Relaxed structures from a DFT study of Cl substituting for Al at the coincidence interface of Al3Sc(111) with N-terminated TiN(111)

They can include metastable forms and reference structures, such as a clean host or a free molecule. Learned potentials proposed many of the starting structures, and made any amorphous part.

A periodic cell (Al53ClN48Sc18Ti36), relaxed in r2SCAN with the first 36 atoms held:
156
Lattice="8.6688 5.0049 0 -8.6688 5.0049 0 2.8896 -1.6683 21.8474" pbc="T T T"
Ti 1.438 -0.829 17.757
Ti -2.889 1.67 17.79
Ti -0.014 1.67 17.79
Ti 2.89 1.67 17.79
Ti 5.765 1.67 17.79
Ti -4.341 4.185 17.79
Ti -1.451 4.177 17.757
Ti 1.438 4.185 17.79
Ti 4.328 4.176 17.757
Ti 7.218 4.185 17.79
Ti 0.001 6.675 17.79
Ti 2.876 6.675 17.79
N 0.024 -0.012 19.089
N 2.853 -0.012 19.089
N -1.451 2.543 19.089
N 4.328 2.543 19.089
N -2.866 4.993 19.089
N -0.037 4.993 19.089
N 2.913 4.993 19.089
N 5.742 4.993 19.089
N 1.438 7.548 19.089
N -4.341 2.508 19.23
N 1.438 2.508 19.23
N 7.218 2.508 19.23
Al 1.438 0.788 20.223
Al -5.83 3.368 20.223
Al -2.852 3.368 20.223
Al -0.051 3.368 20.223
Al 2.928 3.368 20.223
Al 5.728 3.368 20.223
Al 8.707 3.368 20.223
Al -1.451 5.793 20.223
Al 4.328 5.793 20.223
Sc -1.451 0.84 20.412
Sc 4.328 0.84 20.412
Sc 1.438 5.845 20.412
Sc -1.448 0.837 0.815
Al 1.444 0.823 0.823
Al -5.793 3.349 0.824
Al -2.882 3.344 0.83
Al -0.015 3.349 0.822
Al 2.9 3.348 0.825
Al 5.764 3.348 0.821
Sc -4.336 5.843 0.808
Al -1.443 5.832 0.828
Sc 1.444 5.844 0.815
Al 4.334 5.832 0.827
Al 0.009 8.35 0.827
Al -2.879 1.663 3.198
Al -0.005 1.665 3.171
Al 2.905 1.663 3.174
Sc -7.223 4.172 3.167
Al -4.324 4.167 3.176
Sc -1.435 4.167 3.168
Al 1.447 4.18 3.173
Sc 4.337 4.173 3.167
Al 7.22 4.164 3.187
Al -2.878 6.67 3.177
Al 0.011 6.671 3.199
Al 2.896 6.685 3.186
Al -1.436 2.497 5.55
Sc 1.442 2.508 5.5
Al 4.35 2.482 5.508
Al -5.749 5.008 5.508
Al -2.873 4.999 5.504
Al 0.013 5.006 5.548
Al 8.619 5.002 5.488
Al 2.868 5.057 5.488
Sc -4.319 2.515 5.573
Al 5.769 4.994 5.562
Sc -1.444 7.497 5.572
Al 1.454 7.528 5.561
Al 1.386 0.732 7.67
Al 2.95 3.448 7.676
Sc -1.42 0.826 7.944
Al -5.754 3.325 7.936
Al -2.853 3.308 7.902
Al 5.805 3.328 7.934
Sc -4.234 5.789 7.853
Al -1.399 5.828 7.9
Sc 1.464 5.828 7.943
Al 0.083 3.293 7.963
Al 4.358 5.857 7.962
Al 0.003 8.32 7.958
Cl 2.799 1.722 9.453
Sc 4.282 4.077 10.239
Sc -1.482 4.198 10.195
Sc -7.165 4.275 10.238
Al 7.236 4.251 10.404
Al 2.832 6.631 10.403
Al 5.801 6.625 10.401
Al 0.06 6.686 10.402
Al -0.07 1.727 10.465
Al -4.358 4.176 10.475
Al 1.366 4.21 10.464
Al -2.901 6.698 10.475
N 7.251 2.535 11.399
N 4.326 7.477 11.4
N -0.024 0.056 11.524
N -1.493 2.494 11.545
N -2.946 5.042 11.533
N 2.835 5.006 11.525
N 5.793 5.015 11.516
N -0.01 5.06 11.545
N 1.449 7.5 11.515
N 2.939 -0.069 11.629
N 4.424 2.503 11.629
N 1.315 2.584 11.562
Ti 1.473 0.864 12.783
Ti 4.293 0.861 12.825
Ti 2.883 3.302 12.78
Ti -2.9 3.351 12.848
Ti 8.681 3.364 12.836
Ti -1.458 5.847 12.848
Ti 4.322 5.821 12.838
Ti -1.447 0.846 12.873
Ti -0.047 3.367 12.87
Ti 5.792 3.365 12.867
Ti 1.437 5.841 12.872
Ti 2.874 8.323 12.865
N 1.441 -0.818 14.054
N -2.907 1.677 14.07
N -0.002 1.682 14.069
N 2.875 1.68 14.067
N 5.773 1.683 14.074
N -4.347 4.173 14.075
N -1.476 4.192 14.076
N 1.436 4.171 14.07
N 4.322 4.171 14.054
N 7.232 4.182 14.081
N -0.013 6.689 14.07
N 2.886 6.666 14.08
Ti -0.009 0.007 15.315
Ti 2.881 0.008 15.309
Ti -1.463 2.517 15.325
Ti 1.435 2.511 15.305
Ti 4.326 2.511 15.309
Ti 7.227 2.519 15.324
Ti -2.9 5.014 15.317
Ti -0.02 5.019 15.326
Ti 2.882 5.013 15.315
Ti 5.78 5.016 15.317
Ti 1.438 7.508 15.317
Ti 4.323 7.502 15.324
N -1.449 0.843 16.573
N 4.324 0.843 16.574
N 1.439 0.851 16.558
N -5.781 3.34 16.556
N -2.909 3.342 16.561
N -0.002 3.34 16.556
N 2.876 3.338 16.558
N 5.778 3.341 16.557
N 8.662 3.342 16.561
N 1.438 5.843 16.573
N 4.329 5.847 16.561
N -1.456 5.858 16.56

A periodic cell (Al53ClN48Sc18Ti36), relaxed in r2SCAN with the first 36 atoms held:
156
Lattice="8.6688 5.0049 0 -8.6688 5.0049 0 2.8896 -1.6683 21.8474" pbc="T T T"
Ti 1.438 -0.829 17.757
Ti -2.889 1.67 17.79
Ti -0.014 1.67 17.79
Ti 2.89 1.67 17.79
Ti 5.765 1.67 17.79
Ti -4.341 4.185 17.79
Ti -1.451 4.177 17.757
Ti 1.438 4.185 17.79
Ti 4.328 4.176 17.757
Ti 7.218 4.185 17.79
Ti 0.001 6.675 17.79
Ti 2.876 6.675 17.79
N 0.024 -0.012 19.089
N 2.853 -0.012 19.089
N -1.451 2.543 19.089
N 4.328 2.543 19.089
N -2.866 4.993 19.089
N -0.037 4.993 19.089
N 2.913 4.993 19.089
N 5.742 4.993 19.089
N 1.438 7.548 19.089
N -4.341 2.508 19.23
N 1.438 2.508 19.23
N 7.218 2.508 19.23
Al 1.438 0.788 20.223
Al -5.83 3.368 20.223
Al -2.852 3.368 20.223
Al -0.051 3.368 20.223
Al 2.928 3.368 20.223
Al 5.728 3.368 20.223
Al 8.707 3.368 20.223
Al -1.451 5.793 20.223
Al 4.328 5.793 20.223
Sc -1.451 0.84 20.412
Sc 4.328 0.84 20.412
Sc 1.438 5.845 20.412
Sc -1.45 0.843 0.813
Al 1.442 0.829 0.833
Al -5.792 3.355 0.834
Al -2.883 3.354 0.836
Al -0.016 3.353 0.832
Al 2.897 3.352 0.835
Al 5.77 3.352 0.833
Al -1.445 5.835 0.835
Sc 1.444 5.85 0.82
Al 4.333 5.84 0.834
Sc -4.334 5.85 0.819
Al 0.009 8.356 0.835
Al -2.882 1.681 3.192
Al -0.005 1.676 3.182
Al 2.89 1.684 3.197
Sc -7.218 4.182 3.191
Al -4.333 4.19 3.199
Sc -1.44 4.184 3.189
Al 1.45 4.178 3.197
Sc 4.345 4.187 3.168
Al 7.229 4.188 3.195
Al -2.897 6.682 3.208
Al 0.009 6.681 3.199
Al 2.885 6.678 3.207
Al -1.463 2.498 5.529
Al 4.341 2.538 5.545
Al 2.914 5.009 5.545
Al 5.788 5.021 5.539
Al 8.646 5.011 5.529
Sc -4.343 2.534 5.567
Sc 1.427 2.504 5.553
Al -2.897 5.024 5.564
Al 0.036 5.002 5.568
Al -5.772 5.056 5.568
Sc -1.431 7.504 5.566
Al 1.447 7.51 5.564
Al 1.376 0.736 7.887
Sc -1.441 0.848 7.928
Al -5.773 3.343 7.93
Al -0.133 3.344 7.887
Al 5.906 3.338 7.927
Al -2.919 3.363 7.929
Sc 1.468 5.806 7.935
Sc -4.362 5.894 7.936
Al -1.449 5.86 7.927
Al 4.389 5.969 7.931
Al -0.002 8.323 7.929
Cl 2.767 3.286 8.658
Sc -7.221 4.175 10.202
Sc -1.452 4.193 10.2
Sc 4.399 4.22 10.241
Al -2.836 1.677 10.399
Al -0.035 1.662 10.382
Al -4.34 4.216 10.387
Al 7.247 4.233 10.399
Al -2.94 6.655 10.384
Al 0.027 6.665 10.387
Al 2.838 6.658 10.383
Al 2.92 1.574 10.476
Al 1.367 4.264 10.475
N 1.445 2.516 11.369
N 7.211 2.516 11.389
N 4.328 7.51 11.39
N -0.031 0.03 11.528
N -1.445 2.481 11.527
N 4.319 2.48 11.505
N -2.935 5.036 11.531
N 2.851 5.021 11.504
N 5.824 5.043 11.533
N 1.439 7.472 11.528
N 2.915 -0.002 11.565
N 0 5.047 11.565
Ti 1.427 0.825 12.844
Ti -0.026 3.343 12.844
Ti 5.769 3.342 12.838
Ti 8.669 3.344 12.825
Ti -2.892 3.35 12.825
Ti 2.893 3.35 12.825
Ti -1.457 5.84 12.834
Ti 4.323 5.842 12.838
Ti 2.874 8.348 12.835
Ti -1.456 0.839 12.863
Ti 4.331 0.842 12.872
Ti 1.44 5.85 12.871
N -2.903 1.679 14.066
N -0.002 1.679 14.069
N 2.874 1.679 14.068
N 5.776 1.68 14.071
N -4.342 4.169 14.07
N -1.455 4.178 14.056
N 1.437 4.169 14.067
N 4.327 4.178 14.052
N 7.217 4.171 14.067
N 10.106 4.174 14.055
N -0.015 6.684 14.07
N 2.888 6.681 14.07
Ti -0.009 0.008 15.31
Ti 2.883 0.007 15.313
Ti -1.451 2.506 15.311
Ti 1.44 2.51 15.313
Ti 4.325 2.511 15.312
Ti 7.214 2.511 15.314
Ti -2.895 5.012 15.312
Ti -0.007 5.012 15.313
Ti 2.882 5.009 15.313
Ti 5.771 5.012 15.311
Ti 1.44 7.515 15.312
Ti 4.327 7.51 15.313
N -1.453 0.84 16.57
N 1.438 0.847 16.555
N 4.328 0.84 16.569
N -5.779 3.339 16.556
N -2.902 3.339 16.554
N -0.001 3.339 16.555
N 2.877 3.34 16.558
N 5.778 3.34 16.556
N 8.656 3.339 16.554
N 1.438 5.845 16.569
N -1.452 5.853 16.556
N 4.328 5.852 16.556

A slab (Al53ClN48Sc18Ti36), relaxed in r2SCAN with the first 36 atoms held:
156
Lattice="8.6688 5.0049 0 -8.6688 5.0049 0 0 0 33.49" pbc="T T F"
Ti -2.889 1.67 12.505
Ti -0.014 1.67 12.505
Ti 2.89 1.67 12.505
Ti -7.231 4.176 12.472
Ti -4.341 4.185 12.505
Ti -1.452 4.176 12.472
Ti 1.438 4.185 12.505
Ti 4.328 4.176 12.472
Ti 7.217 4.185 12.505
Ti -2.904 6.675 12.505
Ti 0.001 6.675 12.505
Ti 2.876 6.675 12.505
N -1.452 2.543 13.804
N 4.328 2.543 13.804
N -8.645 4.993 13.804
N -5.816 4.993 13.804
N -2.866 4.993 13.804
N -0.037 4.993 13.804
N 2.913 4.993 13.804
N 5.742 4.993 13.804
N 1.438 7.548 13.804
N -4.341 2.508 13.945
N 1.438 2.508 13.945
N -1.451 7.513 13.945
Al -5.83 3.368 14.939
Al -2.852 3.368 14.939
Al -0.051 3.368 14.939
Al 2.928 3.368 14.939
Al 5.728 3.368 14.939
Al -7.231 5.793 14.939
Al -1.451 5.793 14.939
Al 4.328 5.793 14.939
Al 0.038 8.373 14.939
Sc -1.452 0.84 15.127
Sc -4.341 5.845 15.127
Sc 1.438 5.845 15.127
N -0.006 0.004 6.502
N -4.341 2.507 6.503
N -1.451 2.507 6.502
N 1.439 2.507 6.503
N 4.328 2.507 6.502
N -5.786 5.009 6.502
N -2.896 5.009 6.502
N -0.006 5.009 6.502
N 2.884 5.009 6.502
N 5.773 5.009 6.502
N -1.451 7.512 6.503
N 1.439 7.512 6.502
Ti -1.451 0.838 7.33
Ti 1.439 0.838 7.332
Ti -5.785 3.341 7.332
Ti -2.895 3.341 7.332
Ti -0.006 3.341 7.332
Ti 2.884 3.341 7.332
Ti 5.773 3.341 7.332
Ti -4.341 5.843 7.33
Ti -1.451 5.843 7.332
Ti 1.439 5.843 7.33
Ti 4.328 5.843 7.332
Ti -0.006 8.346 7.332
N -2.896 1.673 8.868
N -0.007 1.673 8.868
N 2.884 1.673 8.868
N -7.23 4.176 8.867
N -4.341 4.176 8.868
N -1.451 4.176 8.866
N 1.439 4.176 8.868
N 4.328 4.176 8.866
N 7.218 4.176 8.868
N -2.896 6.678 8.868
N -0.006 6.678 8.868
N 2.883 6.678 8.868
Ti -0.008 0.007 10.025
Ti -4.34 2.508 10.033
Ti -1.451 2.506 10.025
Ti 1.439 2.508 10.033
Ti 4.328 2.506 10.025
Ti -5.783 5.011 10.025
Ti -2.897 5.012 10.025
Ti -0.004 5.011 10.025
Ti 2.882 5.012 10.025
Ti 5.775 5.011 10.025
Ti -1.451 7.513 10.033
Ti 1.439 7.511 10.025
N -1.451 0.84 11.29
N 1.438 0.844 11.277
N -5.782 3.34 11.276
N -2.9 3.339 11.277
N -0.003 3.34 11.276
N 2.879 3.34 11.277
N 5.777 3.34 11.276
N -4.341 5.845 11.29
N -1.451 5.849 11.277
N 1.438 5.845 11.29
N 4.328 5.849 11.277
N -0.01 8.344 11.277
Al -2.905 1.682 17.402
Al 0.005 1.684 17.396
Al 2.875 1.681 17.405
Sc -7.229 4.178 17.381
Al -4.34 4.166 17.402
Sc -1.452 4.179 17.387
Al 1.438 4.165 17.399
Sc 4.328 4.176 17.384
Al -2.886 6.687 17.401
Al -0.015 6.685 17.405
Al 2.895 6.688 17.398
Al -1.451 9.169 17.399
Sc 1.435 2.514 19.747
Al -0.008 0.009 19.758
Sc -4.34 2.508 19.752
Al -1.453 2.517 19.769
Al 4.329 2.514 19.776
Al -5.789 5.012 19.776
Al -2.896 5.013 19.775
Al -0.012 5.013 19.777
Al 2.884 5.012 19.77
Al 5.766 5.009 19.77
Sc -1.452 7.516 19.753
Al 1.441 7.515 19.769
Sc -1.454 0.844 22.113
Al 1.434 0.842 22.113
Al -5.775 3.341 22.138
Al -0.007 3.349 22.138
Al 5.78 3.343 22.148
Al -2.888 3.357 22.132
Al 2.895 3.357 22.122
Al -1.448 5.843 22.139
Al 4.334 5.844 22.145
Sc -4.34 5.853 22.144
Sc 1.442 5.854 22.134
Al -0.002 8.355 22.121
Sc 1.42 9.176 24.441
Al -2.882 1.701 24.512
Al -0.045 1.658 24.5
Al 2.844 1.666 24.46
Al -4.356 4.225 24.535
Sc -1.452 4.198 24.524
Al 1.468 4.211 24.503
Sc 4.358 4.16 24.521
Al 7.235 4.217 24.518
Al -0.009 6.675 24.529
Al -2.925 6.661 24.564
Al 2.861 6.664 24.56
Sc 1.445 2.523 26.779
Sc -4.3 2.595 26.84
Al -1.378 2.426 26.882
Al 4.205 2.447 26.926
Al -5.898 5.032 26.915
Al 0.183 5.071 26.861
Al 5.848 5.153 26.873
Sc -1.455 7.514 26.887
Al -0.02 0.032 26.964
Al 2.933 5.031 27.013
Al 1.489 7.523 26.998
Cl -3.032 7.07 28.738

A slab (Al53ClN48Sc18Ti36), relaxed in r2SCAN with the first 36 atoms held:
156
Lattice="8.6688 5.0049 0 -8.6688 5.0049 0 0 0 33.49" pbc="T T F"
Ti -2.889 1.67 12.505
Ti -0.014 1.67 12.505
Ti 2.89 1.67 12.505
Ti -7.231 4.176 12.472
Ti -4.341 4.185 12.505
Ti -1.452 4.176 12.472
Ti 1.438 4.185 12.505
Ti 4.328 4.176 12.472
Ti 7.217 4.185 12.505
Ti -2.904 6.675 12.505
Ti 0.001 6.675 12.505
Ti 2.876 6.675 12.505
N -1.452 2.543 13.804
N 4.328 2.543 13.804
N -8.645 4.993 13.804
N -5.816 4.993 13.804
N -2.866 4.993 13.804
N -0.037 4.993 13.804
N 2.913 4.993 13.804
N 5.742 4.993 13.804
N 1.438 7.548 13.804
N -4.341 2.508 13.945
N 1.438 2.508 13.945
N -1.451 7.513 13.945
Al -5.83 3.368 14.939
Al -2.852 3.368 14.939
Al -0.051 3.368 14.939
Al 2.928 3.368 14.939
Al 5.728 3.368 14.939
Al -7.231 5.793 14.939
Al -1.451 5.793 14.939
Al 4.328 5.793 14.939
Al 0.038 8.373 14.939
Sc -1.452 0.84 15.127
Sc -4.341 5.845 15.127
Sc 1.438 5.845 15.127
N -0.006 0.004 6.502
N -4.341 2.507 6.503
N -1.451 2.507 6.502
N 1.439 2.507 6.503
N 4.328 2.507 6.502
N -5.786 5.009 6.502
N -2.896 5.009 6.502
N -0.006 5.009 6.502
N 2.884 5.009 6.502
N 5.773 5.009 6.502
N -1.451 7.512 6.503
N 1.439 7.512 6.502
Ti -1.451 0.838 7.33
Ti 1.439 0.838 7.332
Ti -5.786 3.341 7.332
Ti -2.895 3.341 7.332
Ti -0.006 3.341 7.332
Ti 2.884 3.341 7.332
Ti 5.773 3.341 7.332
Ti -4.341 5.843 7.33
Ti -1.451 5.843 7.332
Ti 1.439 5.843 7.33
Ti 4.328 5.843 7.332
Ti -0.006 8.346 7.332
N -2.896 1.673 8.868
N -0.007 1.673 8.868
N 2.884 1.673 8.868
N -7.23 4.176 8.866
N -4.341 4.176 8.868
N -1.451 4.176 8.866
N 1.439 4.176 8.868
N 4.328 4.176 8.867
N 7.218 4.176 8.868
N -2.896 6.678 8.868
N -0.006 6.678 8.868
N 2.883 6.678 8.868
Ti -0.008 0.007 10.025
Ti -4.341 2.508 10.033
Ti -1.451 2.506 10.025
Ti 1.439 2.508 10.033
Ti 4.328 2.506 10.025
Ti -5.783 5.011 10.025
Ti -2.898 5.012 10.025
Ti -0.004 5.011 10.024
Ti 2.882 5.012 10.025
Ti 5.775 5.011 10.025
Ti -1.451 7.513 10.033
Ti 1.438 7.511 10.025
N -1.451 0.84 11.29
N 1.438 0.844 11.277
N -5.782 3.34 11.276
N -2.9 3.339 11.276
N -0.003 3.34 11.276
N 2.879 3.34 11.277
N 5.777 3.34 11.276
N -4.341 5.845 11.29
N -1.451 5.849 11.277
N 1.438 5.845 11.29
N 4.328 5.849 11.277
N -0.01 8.345 11.277
Al -2.903 1.682 17.405
Al 0.004 1.681 17.398
Al 2.876 1.681 17.404
Sc -7.228 4.178 17.384
Al -4.34 4.165 17.401
Sc -1.452 4.178 17.386
Al 1.438 4.163 17.396
Sc 4.33 4.177 17.381
Al -2.886 6.686 17.402
Al -0.015 6.686 17.402
Al 2.895 6.687 17.399
Al -1.452 9.169 17.399
Sc 1.433 2.51 19.747
Al -0.004 0.008 19.77
Sc -4.342 2.511 19.752
Al -1.453 2.515 19.776
Al 4.329 2.515 19.776
Al -5.787 5.011 19.776
Al -2.896 5.013 19.775
Al -0.013 5.011 19.771
Al 2.882 5.014 19.759
Al 5.775 5.011 19.769
Sc -1.449 7.516 19.753
Al 1.439 7.523 19.771
Sc -1.452 0.839 22.134
Al -5.778 3.343 22.147
Al -2.888 3.348 22.136
Al -0.007 3.346 22.139
Al 5.783 3.34 22.138
Al 2.882 3.352 22.112
Al -7.231 5.833 22.123
Sc -4.343 5.848 22.145
Al -1.454 5.838 22.135
Al 4.326 5.844 22.123
Sc 1.436 5.852 22.113
Al 0.001 8.348 22.142
Sc 4.329 4.202 24.442
Al -0.015 1.639 24.505
Al -2.887 1.684 24.529
Al 2.875 1.717 24.462
Sc -7.195 4.166 24.519
Sc -1.464 4.175 24.526
Al 1.438 4.226 24.499
Al -2.942 6.673 24.544
Al -0.019 6.663 24.512
Al 2.864 6.653 24.516
Al -4.336 4.217 24.555
Al 7.224 4.213 24.559
Sc 1.436 2.51 26.78
Sc -1.498 7.449 26.842
Al -1.402 2.323 26.858
Sc -4.337 2.525 26.881
Al 4.259 2.606 26.918
Al 0.109 5.003 26.885
Al -5.793 5.158 26.926
Al 1.361 7.394 26.873
Al 2.863 5.021 26.961
Al 5.796 4.976 26.996
Al 0.006 9.975 27.019
Cl -4.724 4.119 28.73

A slab (Al53ClN48Sc18Ti36), relaxed in r2SCAN with the first 36 atoms held:
156
Lattice="8.6688 5.0049 0 -8.6688 5.0049 0 0 0 33.49" pbc="T T F"
Ti -2.889 1.67 12.505
Ti -0.014 1.67 12.505
Ti 2.89 1.67 12.505
Ti -7.231 4.176 12.472
Ti -4.341 4.185 12.505
Ti -1.452 4.176 12.472
Ti 1.438 4.185 12.505
Ti 4.328 4.176 12.472
Ti 7.217 4.185 12.505
Ti -2.904 6.675 12.505
Ti 0.001 6.675 12.505
Ti 2.876 6.675 12.505
N -1.452 2.543 13.804
N 4.328 2.543 13.804
N -8.645 4.993 13.804
N -5.816 4.993 13.804
N -2.866 4.993 13.804
N -0.037 4.993 13.804
N 2.913 4.993 13.804
N 5.742 4.993 13.804
N 1.438 7.548 13.804
N -4.341 2.508 13.945
N 1.438 2.508 13.945
N -1.451 7.513 13.945
Al -5.83 3.368 14.939
Al -2.852 3.368 14.939
Al -0.051 3.368 14.939
Al 2.928 3.368 14.939
Al 5.728 3.368 14.939
Al -7.231 5.793 14.939
Al -1.451 5.793 14.939
Al 4.328 5.793 14.939
Al 0.038 8.373 14.939
Sc -1.452 0.84 15.127
Sc -4.341 5.845 15.127
Sc 1.438 5.845 15.127
Cl 1.438 2.507 4.745
N 1.439 2.507 6.431
N -4.341 2.507 6.501
N -1.443 2.525 6.518
N 4.32 2.525 6.518
N -8.656 5.008 6.518
N -5.805 5.008 6.518
N -2.908 5.016 6.506
N -0.017 4.994 6.518
N 2.894 4.994 6.518
N 5.785 5.016 6.506
N -1.451 7.512 6.501
N 1.439 7.498 6.506
Ti -1.444 0.843 7.344
Ti -2.909 3.349 7.345
Ti 5.786 3.349 7.345
Ti -4.347 5.847 7.344
Ti 1.439 5.836 7.344
Ti -1.464 5.851 7.345
Ti 4.342 5.851 7.345
Ti -0.006 8.331 7.345
Ti 2.883 8.331 7.345
Ti -0.058 3.371 7.397
Ti 2.935 3.371 7.397
Ti -7.23 5.784 7.397
N -2.895 1.671 8.86
N 0.001 1.677 8.859
N 2.876 1.678 8.859
N -7.23 4.179 8.854
N -4.339 4.177 8.861
N -1.448 4.174 8.854
N 1.438 4.168 8.86
N 4.325 4.174 8.854
N 7.216 4.177 8.861
N -2.897 6.676 8.86
N -0.004 6.678 8.86
N 2.881 6.678 8.86
Ti -4.34 2.508 10.041
Ti -1.454 2.499 10.045
Ti 1.439 2.507 10.042
Ti 4.331 2.5 10.045
Ti -5.777 5.011 10.045
Ti -2.892 5.009 10.031
Ti 0 5.016 10.044
Ti 2.878 5.017 10.044
Ti 5.77 5.008 10.031
Ti 8.655 5.012 10.044
Ti -1.451 7.513 10.041
Ti 1.439 7.516 10.032
N 1.438 0.845 11.28
N -5.781 3.338 11.278
N -2.901 3.34 11.278
N -0.002 3.34 11.279
N 2.879 3.339 11.28
N 5.778 3.34 11.278
N -4.338 5.843 11.293
N -1.452 5.85 11.278
N 1.439 5.848 11.293
N 4.329 5.85 11.278
N 7.215 5.843 11.293
N -0.011 8.343 11.278
Al -2.905 1.682 17.403
Al 0.004 1.682 17.399
Al 2.875 1.681 17.405
Sc -7.229 4.177 17.382
Al -4.341 4.166 17.4
Sc -1.451 4.178 17.389
Al 1.439 4.164 17.399
Sc 4.329 4.177 17.381
Al -2.887 6.686 17.401
Al -0.015 6.686 17.403
Al 2.894 6.687 17.399
Al -1.451 9.169 17.399
Sc -4.34 2.512 19.749
Sc -1.452 7.514 19.749
Al -0.009 0.009 19.766
Al -1.454 2.517 19.778
Sc 1.434 2.512 19.752
Al 4.329 2.516 19.774
Al -5.788 5.011 19.774
Al -2.895 5.012 19.778
Al -0.013 5.012 19.778
Al 2.882 5.015 19.766
Al 5.77 5.013 19.769
Al 1.438 7.518 19.77
Sc -1.455 0.842 22.132
Al 1.431 0.837 22.119
Al -5.777 3.345 22.137
Al 5.778 3.341 22.137
Al -2.89 3.355 22.141
Al -0.013 3.351 22.15
Al 2.885 3.358 22.118
Al -1.455 5.84 22.143
Al 4.328 5.85 22.126
Sc -4.349 5.855 22.139
Sc 1.438 5.855 22.132
Al -0.008 8.351 22.123
Sc 1.427 9.181 24.448
Al -2.886 1.685 24.527
Al -0.026 1.655 24.514
Al 2.877 1.682 24.503
Al -4.357 4.216 24.534
Al 1.45 4.213 24.513
Sc 4.328 4.194 24.451
Al 7.215 4.217 24.549
Al -2.934 6.679 24.541
Al -0.009 6.674 24.526
Al 2.855 6.67 24.55
Sc -1.465 4.19 24.555
Sc 1.452 2.511 26.805
Sc -4.297 2.551 26.84
Sc -1.459 7.469 26.84
Al -1.395 2.337 26.886
Al 4.29 2.542 26.932
Al -5.827 5.04 26.928
Al 0.177 5.06 26.886
Al 2.912 5.039 26.984
Al 5.795 4.993 27.007
Al 1.473 7.518 27.01
Al -0.01 9.99 26.988

A slab (Al53ClN48Sc18Ti36), relaxed in r2SCAN with the first 36 atoms held:
156
Lattice="8.6688 5.0049 0 -8.6688 5.0049 0 0 0 33.49" pbc="T T F"
Ti -2.889 1.67 12.505
Ti -0.014 1.67 12.505
Ti 2.89 1.67 12.505
Ti -7.231 4.176 12.472
Ti -4.341 4.185 12.505
Ti -1.452 4.176 12.472
Ti 1.438 4.185 12.505
Ti 4.328 4.176 12.472
Ti 7.217 4.185 12.505
Ti -2.904 6.675 12.505
Ti 0.001 6.675 12.505
Ti 2.876 6.675 12.505
N -1.452 2.543 13.804
N 4.328 2.543 13.804
N -8.645 4.993 13.804
N -5.816 4.993 13.804
N -2.866 4.993 13.804
N -0.037 4.993 13.804
N 2.913 4.993 13.804
N 5.742 4.993 13.804
N 1.438 7.548 13.804
N -4.341 2.508 13.945
N 1.438 2.508 13.945
N -1.451 7.513 13.945
Al -5.83 3.368 14.939
Al -2.852 3.368 14.939
Al -0.051 3.368 14.939
Al 2.928 3.368 14.939
Al 5.728 3.368 14.939
Al -7.231 5.793 14.939
Al -1.451 5.793 14.939
Al 4.328 5.793 14.939
Al 0.038 8.373 14.939
Sc -1.452 0.84 15.127
Sc -4.341 5.845 15.127
Sc 1.438 5.845 15.127
Cl -4.341 5.843 3.319
Ti -4.341 5.843 5.522
N 4.328 2.523 6.343
N -5.799 5.001 6.343
N -2.882 5.001 6.343
N 0.013 0.014 6.528
N -1.469 2.518 6.528
N 1.43 2.512 6.503
N -0.025 5.019 6.529
N 2.884 4.987 6.528
N 5.772 4.987 6.528
N -1.442 7.517 6.503
N 1.457 7.523 6.529
N 4.328 7.501 6.502
Ti -1.451 0.838 7.347
Ti 2.919 3.279 7.295
Ti -5.749 3.402 7.295
Ti -2.932 3.402 7.295
Ti -7.159 5.844 7.295
Ti -1.522 5.843 7.295
Ti 1.439 5.843 7.348
Ti -2.931 8.284 7.295
Ti -0.018 3.348 7.352
Ti 4.328 5.83 7.352
Ti 0.006 8.352 7.352
N -7.208 4.189 8.844
N -1.473 4.188 8.843
N 4.328 4.15 8.844
N -0.016 1.681 8.877
N 2.842 1.697 8.907
N -4.341 4.128 8.907
N 1.427 4.18 8.878
N 7.23 4.18 8.878
N -2.854 6.702 8.907
N 0.003 6.687 8.878
N 2.886 6.666 8.878
N 5.77 6.665 8.878
Ti -0.003 0.019 10.026
Ti -1.464 2.505 10.026
Ti 1.424 2.517 10.034
Ti -5.763 5.024 9.954
Ti -2.919 5.025 9.953
Ti -0.01 5.024 10.026
Ti 2.874 5.002 10.026
Ti 5.782 5.001 10.025
Ti -4.341 7.487 9.954
Ti -1.437 7.523 10.034
Ti 1.451 7.51 10.026
Ti 4.328 7.497 10.034
N -1.451 0.84 11.289
N 1.446 0.843 11.275
N -5.779 3.348 11.275
N -2.902 3.348 11.275
N -0.011 3.345 11.279
N 2.885 3.334 11.275
N 5.771 3.334 11.275
N -4.341 5.845 11.274
N -1.46 5.847 11.276
N 1.438 5.845 11.289
N 4.328 5.84 11.28
N -0.002 8.349 11.28
Al -2.905 1.682 17.403
Al 0.004 1.682 17.4
Al 2.874 1.682 17.405
Sc -7.229 4.178 17.382
Al -4.341 4.166 17.4
Sc -1.451 4.178 17.389
Al 1.438 4.165 17.4
Sc 4.329 4.178 17.381
Al -2.886 6.687 17.401
Al -0.016 6.686 17.403
Al 2.894 6.688 17.399
Al -1.452 9.17 17.399
Sc -4.341 2.513 19.75
Al -0.009 0.009 19.766
Al -1.455 2.518 19.778
Sc 1.433 2.513 19.753
Al 4.329 2.516 19.774
Al -5.789 5.011 19.774
Al -2.896 5.013 19.778
Al -0.014 5.013 19.779
Al 2.881 5.016 19.766
Al 5.77 5.013 19.77
Sc -1.452 7.514 19.75
Al 1.437 7.519 19.77
Sc -1.455 0.842 22.132
Al 1.43 0.837 22.12
Al -5.778 3.345 22.137
Al 5.778 3.342 22.138
Al -2.891 3.355 22.142
Al 2.885 3.358 22.119
Al -1.455 5.84 22.144
Sc -4.35 5.855 22.138
Sc 1.437 5.855 22.133
Al 4.327 5.85 22.127
Al -0.009 8.351 22.124
Al -0.014 3.351 22.151
Sc 1.426 9.181 24.448
Al -2.887 1.686 24.528
Al -0.027 1.655 24.514
Al 2.876 1.682 24.504
Al -4.358 4.216 24.534
Al 1.45 4.214 24.514
Sc 4.327 4.195 24.451
Al 7.215 4.217 24.55
Al -2.935 6.679 24.542
Al -0.009 6.674 24.527
Sc -1.465 4.191 24.556
Al 2.854 6.671 24.55
Sc 1.452 2.511 26.806
Sc -4.297 2.552 26.841
Sc -1.459 7.469 26.841
Al -1.395 2.337 26.886
Al 4.289 2.542 26.933
Al -5.828 5.04 26.928
Al 0.176 5.06 26.887
Al 2.912 5.039 26.985
Al 5.794 4.993 27.008
Al 1.472 7.519 27.011
Al -0.01 9.99 26.988
